Relaxed structures from a DFT study of the reaction O-H* + O-SiMe2(NMe2)* → (O)2SiMe2* + HNMe2 (later ligand exchange; following O-H* + SiMe2(NMe2)2 → O-SiMe2(NMe2)* + HNMe2; the grafted Si is bonded to one O of the surface) on hydroxylated α-Al2O3(0001), with 15.3 bridging OH per nm²

They can include metastable forms and reference structures, such as a clean host or a free molecule. Learned potentials proposed many of the starting structures, and made any amorphous part.

A slab (Al49C2H25O84Si), relaxed in r2SCAN+rVV10 with the first 35 atoms held:
161
Lattice="12.5758 0 0 -6.2879 10.891 0 0 0 22.5" pbc="T T F"
Al 0.001 0 6
Al 8.085 1.556 6
Al 3.594 3.112 6
Al -0.897 4.668 6
Al 7.187 6.224 6
Al 2.696 7.78 6
Al -1.796 9.335 6
O 11.002 0.59 6.137
O 1.299 1.069 6.137
O 3.871 1.453 6.137
O 6.511 2.146 6.137
O 9.383 2.625 6.137
O -0.621 3.009 6.137
O 2.019 3.702 6.137
O 4.892 4.181 6.137
O 7.464 4.565 6.137
O -2.472 5.258 6.137
O 0.401 5.737 6.137
O 2.972 6.121 6.137
O 5.612 6.814 6.137
O -4.091 7.293 6.137
O -1.519 7.677 6.137
O 1.121 8.369 6.137
O 3.994 8.848 6.137
O 6.565 9.233 6.137
O -3.37 9.925 6.137
O -0.498 10.404 6.137
O 2.074 10.788 6.137
Al 5.39 1.038 7.002
Al 0.899 2.594 7.002
Al 8.984 4.149 7.002
Al 4.492 5.705 7.002
Al 0.001 7.261 7.002
Al -4.49 8.817 7.002
Al 3.594 10.373 7.002
Al 2.695 0.518 7.279
Al 10.779 2.075 7.282
Al 6.29 3.63 7.279
Al 1.796 5.189 7.281
Al -2.694 6.743 7.28
Al 5.389 8.298 7.282
Al 0.9 9.854 7.282
O 4.276 0.065 8.279
O 6.79 0.558 8.279
O 9.598 0.933 8.28
O -0.218 1.625 8.286
O 2.297 2.114 8.274
O 5.109 2.485 8.272
O 7.871 3.176 8.281
O 10.386 3.666 8.28
O 0.611 4.045 8.282
O 3.374 4.733 8.28
O 5.891 5.227 8.272
O 8.7 5.599 8.275
O -1.112 6.289 8.283
O 1.4 6.786 8.284
O 4.207 7.156 8.282
O 6.968 7.846 8.277
O -3.094 8.34 8.273
O -0.281 8.714 8.279
O 2.477 9.401 8.286
O 4.99 9.896 8.281
O -4.778 10.27 8.277
Al 3.599 3.107 9.136
Al 7.187 6.222 9.146
Al -1.798 9.334 9.147
Al 12.574 -0.001 9.155
Al 8.089 1.553 9.154
Al -0.901 4.667 9.159
Al 2.699 7.786 9.171
Al 5.393 1.033 9.61
Al 0.891 2.588 9.608
Al 8.983 4.146 9.612
Al 4.493 5.706 9.606
Al -0.001 7.268 9.609
Al -4.501 8.823 9.607
Al 3.593 10.373 9.621
O 4.715 4.063 10.437
O -1.529 7.908 10.447
O 8.362 0.121 10.47
O 11.185 0.488 10.476
O 1.109 0.962 10.464
O 3.866 1.672 10.455
O 6.699 2.03 10.466
O 9.204 2.523 10.473
O -0.596 3.245 10.501
O 2.19 3.581 10.461
O 7.461 4.788 10.457
O -2.282 5.138 10.456
O 0.228 5.634 10.472
O 2.968 6.352 10.462
O 5.794 6.699 10.463
O 8.288 7.188 10.45
O 1.301 8.246 10.492
O 3.799 8.744 10.478
O 6.557 9.458 10.462
O -3.19 9.819 10.458
O -0.683 10.299 10.47
Al 1.821 5.184 11.328
Al -2.717 6.741 11.349
Al 2.688 0.516 11.384
Al 10.788 2.09 11.407
Al 6.293 3.626 11.378
Al 5.384 8.3 11.389
Al 0.904 9.849 11.392
Al 12.547 0.022 11.729
Al 8.067 1.574 11.727
Al 3.586 3.113 11.693
Al -0.889 4.709 11.748
Al 7.153 6.243 11.719
Al -1.827 9.361 11.716
Al 2.657 7.77 11.784
O 3.201 4.655 12.513
O 8.697 5.763 12.55
O -1.358 6.267 12.545
H -0.675 6.959 12.544
O 6.94 0.438 12.611
O 9.61 1.118 12.58
O -0.413 1.546 12.641
O 2.429 2.019 12.589
O 5.115 2.647 12.558
O 7.661 3.099 12.625
O -2.013 3.578 12.633
H 8.409 3.719 12.649
O 6.033 5.105 12.602
H 3.93 5.294 12.583
O 4.236 7.317 12.555
O 6.765 7.766 12.621
O -2.977 8.24 12.581
H 7.526 8.372 12.635
O -0.288 8.863 12.567
O 2.264 9.315 12.644
O 5.134 9.782 12.61
O -4.77 10.44 12.56
O -2.227 10.882 12.624
H 4.811 0.608 12.652
H 0.363 2.128 12.691
O 1.625 6.63 12.731
H 3.028 9.916 12.664
O 0.602 4.433 12.793
H 7.327 0.156 13.443
H 2.781 1.744 13.439
H -1.592 3.296 13.45
H 6.427 4.818 13.43
H -2.627 7.957 13.429
H 5.507 9.493 13.446
H 9.765 1.38 13.487
H 5.27 2.914 13.464
H 8.886 6.006 13.455
H 4.403 7.482 13.482
H -0.113 9.104 13.476
H -4.585 10.64 13.476
Si 1.156 5.558 13.886
H -0.712 7.109 14.664
H 2.745 3.873 14.808
C 2.398 4.859 15.108
C -0.077 6.331 15.077
H 3.28 5.503 15.162
H -0.733 5.556 15.486
H 0.483 6.744 15.921
H 1.97 4.802 16.112

A slab (Al49C2H25O84Si), relaxed in r2SCAN+rVV10 with the first 35 atoms held:
161
Lattice="12.5758 0 0 -6.2879 10.891 0 0 0 22.5" pbc="T T F"
Al 0.001 0 6
Al 8.085 1.556 6
Al 3.594 3.112 6
Al -0.897 4.668 6
Al 7.187 6.224 6
Al 2.696 7.78 6
Al -1.796 9.335 6
O 11.002 0.59 6.137
O 1.299 1.069 6.137
O 3.871 1.453 6.137
O 6.511 2.146 6.137
O 9.383 2.625 6.137
O -0.621 3.009 6.137
O 2.019 3.702 6.137
O 4.892 4.181 6.137
O 7.464 4.565 6.137
O -2.472 5.258 6.137
O 0.401 5.737 6.137
O 2.972 6.121 6.137
O 5.612 6.814 6.137
O -4.091 7.293 6.137
O -1.519 7.677 6.137
O 1.121 8.369 6.137
O 3.994 8.848 6.137
O 6.565 9.233 6.137
O -3.37 9.925 6.137
O -0.498 10.404 6.137
O 2.074 10.788 6.137
Al 5.39 1.038 7.002
Al 0.899 2.594 7.002
Al 8.984 4.149 7.002
Al 4.492 5.705 7.002
Al 0.001 7.261 7.002
Al -4.49 8.817 7.002
Al 3.594 10.373 7.002
Al 2.695 0.518 7.279
Al 10.779 2.075 7.282
Al 6.291 3.63 7.278
Al 1.796 5.189 7.282
Al -2.694 6.743 7.28
Al 5.389 8.298 7.282
Al 0.9 9.854 7.282
O 4.277 0.065 8.279
O 6.79 0.558 8.28
O 9.599 0.933 8.281
O -0.218 1.625 8.286
O 2.297 2.113 8.273
O 5.109 2.485 8.272
O 7.871 3.175 8.281
O 10.387 3.666 8.281
O 0.611 4.045 8.282
O 3.374 4.734 8.28
O 5.891 5.227 8.271
O 8.701 5.599 8.275
O -1.111 6.289 8.283
O 1.4 6.786 8.285
O 4.206 7.156 8.283
O 6.968 7.846 8.277
O -3.095 8.34 8.273
O -0.281 8.714 8.279
O 2.477 9.401 8.287
O 4.99 9.896 8.282
O -4.778 10.27 8.277
Al 3.598 3.107 9.134
Al 7.187 6.222 9.146
Al -1.797 9.333 9.147
Al 12.574 -0.001 9.156
Al 8.089 1.553 9.154
Al -0.901 4.667 9.16
Al 2.699 7.786 9.173
Al 5.393 1.033 9.61
Al 0.891 2.587 9.608
Al 8.984 4.146 9.611
Al 4.493 5.706 9.605
Al 0 7.269 9.609
Al -4.501 8.824 9.607
Al 3.593 10.373 9.622
O 4.716 4.062 10.434
O 8.287 7.188 10.449
O -1.53 7.909 10.445
O 8.363 0.121 10.471
O 11.185 0.488 10.477
O 1.11 0.962 10.464
O 3.866 1.671 10.454
O 6.7 2.03 10.465
O 9.205 2.523 10.474
O -0.594 3.246 10.503
O 2.19 3.58 10.458
O 7.462 4.788 10.457
O -2.281 5.137 10.455
O 0.23 5.635 10.474
O 2.966 6.352 10.463
O 5.794 6.699 10.462
O 1.301 8.246 10.495
O 3.799 8.744 10.479
O 6.558 9.458 10.464
O -3.191 9.819 10.459
O -0.683 10.299 10.47
Al 1.821 5.182 11.328
Al -2.717 6.741 11.345
Al 2.688 0.516 11.387
Al 10.789 2.091 11.408
Al 6.294 3.626 11.376
Al 5.384 8.3 11.391
Al 0.904 9.849 11.394
Al 12.547 0.022 11.729
Al 8.068 1.574 11.727
Al 3.587 3.111 11.689
Al 7.153 6.243 11.718
Al -1.828 9.362 11.716
Al -0.884 4.71 11.751
Al 2.657 7.771 11.787
O 3.203 4.655 12.501
O 8.697 5.763 12.549
O -1.357 6.271 12.535
H -0.675 6.964 12.54
O 6.939 0.438 12.612
O 9.61 1.12 12.582
O -0.412 1.547 12.642
O 2.428 2.022 12.587
O 5.116 2.646 12.554
O 7.66 3.099 12.625
O -2.01 3.58 12.634
H 8.408 3.72 12.649
O 6.033 5.104 12.602
H 3.929 5.296 12.569
O 4.236 7.316 12.554
O 6.765 7.766 12.621
O -2.979 8.24 12.578
H 7.526 8.372 12.638
O -0.289 8.86 12.567
O 2.264 9.318 12.645
O 5.134 9.782 12.61
O -4.772 10.444 12.567
O -2.228 10.882 12.624
H 4.812 0.607 12.651
H 0.365 2.128 12.689
O 1.627 6.637 12.745
H 3.028 9.918 12.664
O 0.61 4.437 12.799
H 7.324 0.154 13.444
H 2.775 1.77 13.446
H 6.429 4.817 13.428
H -2.636 7.966 13.431
H 5.503 9.493 13.447
H 9.764 1.383 13.489
H 5.281 2.897 13.462
H -1.591 3.298 13.453
H 8.883 6.011 13.454
H 4.405 7.463 13.484
H -0.116 9.084 13.481
H -4.595 10.674 13.478
Si 1.16 5.564 13.897
H -0.925 6.834 14.673
H 3.34 4.598 14.787
C -0.085 6.298 15.102
C 2.367 4.888 15.168
H 1.901 4.002 15.615
H -0.488 5.497 15.731
H 0.461 6.966 15.774
H 2.496 5.606 15.983

A slab (Al49C2H25O84Si), relaxed in r2SCAN+rVV10 with the first 35 atoms held:
161
Lattice="12.5758 0 0 -6.2879 10.891 0 0 0 22.5" pbc="T T F"
Al 0.001 0 6
Al 8.085 1.556 6
Al 3.594 3.112 6
Al -0.897 4.668 6
Al 7.187 6.224 6
Al 2.696 7.78 6
Al -1.796 9.335 6
O 11.002 0.59 6.137
O 1.299 1.069 6.137
O 3.871 1.453 6.137
O 6.511 2.146 6.137
O 9.383 2.625 6.137
O -0.621 3.009 6.137
O 2.019 3.702 6.137
O 4.892 4.181 6.137
O 7.464 4.565 6.137
O -2.472 5.258 6.137
O 0.401 5.737 6.137
O 2.972 6.121 6.137
O 5.612 6.814 6.137
O -4.091 7.293 6.137
O -1.519 7.677 6.137
O 1.121 8.369 6.137
O 3.994 8.848 6.137
O 6.565 9.233 6.137
O -3.37 9.925 6.137
O -0.498 10.404 6.137
O 2.074 10.788 6.137
Al 5.39 1.038 7.002
Al 0.899 2.594 7.002
Al 8.984 4.149 7.002
Al 4.492 5.705 7.002
Al 0.001 7.261 7.002
Al -4.49 8.817 7.002
Al 3.594 10.373 7.002
Al 2.695 0.518 7.279
Al 10.779 2.075 7.282
Al 6.291 3.63 7.278
Al 1.796 5.189 7.282
Al -2.694 6.743 7.28
Al 5.389 8.298 7.282
Al 0.9 9.854 7.282
O 4.277 0.065 8.279
O 6.79 0.558 8.279
O 9.599 0.933 8.28
O -0.218 1.624 8.286
O 2.297 2.114 8.274
O 5.109 2.485 8.272
O 7.871 3.176 8.281
O 10.386 3.666 8.28
O 0.612 4.045 8.282
O 3.374 4.733 8.28
O 5.891 5.227 8.272
O 8.7 5.599 8.276
O -1.112 6.289 8.283
O 1.401 6.786 8.284
O 4.207 7.156 8.282
O 6.968 7.846 8.277
O -3.094 8.34 8.274
O -0.281 8.714 8.279
O 2.477 9.401 8.286
O 4.99 9.895 8.281
O -4.778 10.27 8.277
Al 3.599 3.107 9.135
Al 7.187 6.222 9.146
Al -1.797 9.333 9.147
Al 12.574 -0.001 9.155
Al 8.089 1.553 9.154
Al -0.901 4.667 9.159
Al 2.699 7.786 9.172
Al 5.393 1.033 9.61
Al 0.891 2.588 9.608
Al 8.983 4.147 9.612
Al 4.494 5.706 9.605
Al -0.001 7.268 9.609
Al -4.501 8.823 9.607
Al 3.593 10.373 9.621
O 4.715 4.063 10.437
O 8.288 7.188 10.45
O -1.529 7.908 10.447
O 8.363 0.12 10.47
O 11.185 0.488 10.476
O 1.11 0.962 10.463
O 3.867 1.672 10.454
O 6.699 2.03 10.466
O 9.204 2.523 10.473
O -0.596 3.245 10.5
O 2.19 3.58 10.461
O 7.461 4.788 10.457
O -2.282 5.138 10.456
O 0.228 5.635 10.472
O 2.968 6.351 10.462
O 5.794 6.7 10.463
O 1.301 8.245 10.493
O 3.799 8.744 10.478
O 6.558 9.458 10.463
O -3.191 9.818 10.459
O -0.683 10.298 10.47
Al 1.821 5.183 11.326
Al -2.717 6.741 11.349
Al 2.688 0.516 11.384
Al 10.788 2.09 11.407
Al 6.293 3.626 11.378
Al 5.385 8.3 11.39
Al 0.904 9.849 11.393
Al 12.548 0.022 11.728
Al 8.067 1.574 11.727
Al 3.586 3.112 11.692
Al -0.889 4.709 11.749
Al 7.153 6.243 11.719
Al -1.827 9.361 11.716
Al 2.658 7.77 11.784
O 3.201 4.654 12.512
O 8.697 5.763 12.55
O -1.358 6.267 12.545
H -0.674 6.958 12.545
O 6.939 0.438 12.611
O 9.61 1.118 12.58
O -0.413 1.547 12.641
O 2.431 2.018 12.591
O 5.115 2.647 12.558
O 7.66 3.099 12.625
O -2.013 3.578 12.632
H 8.409 3.719 12.649
O 6.032 5.105 12.602
H 3.929 5.293 12.582
O 4.236 7.317 12.556
O 6.765 7.767 12.621
O -2.977 8.239 12.58
H 7.525 8.373 12.638
O -0.288 8.862 12.567
O 2.264 9.315 12.644
O 5.134 9.782 12.61
O -4.771 10.443 12.565
O -2.226 10.882 12.624
H 4.814 0.606 12.65
H 0.362 2.13 12.692
O 1.626 6.629 12.732
H 3.027 9.916 12.664
O 0.603 4.432 12.791
H 7.323 0.156 13.444
H 2.795 1.742 13.435
H -1.593 3.296 13.45
H 6.425 4.819 13.43
H -2.632 7.96 13.431
H 5.507 9.495 13.446
H 9.764 1.381 13.487
H 5.27 2.915 13.463
H 8.885 6.008 13.455
H 4.402 7.485 13.482
H -0.112 9.097 13.478
H -4.596 10.673 13.477
Si 1.161 5.554 13.886
H -0.738 7.069 14.669
H 2.682 3.825 14.82
C 2.403 4.84 15.101
H 3.323 5.431 15.108
C -0.065 6.325 15.084
H -0.682 5.54 15.535
H 0.506 6.778 15.9
H 2.002 4.834 16.117
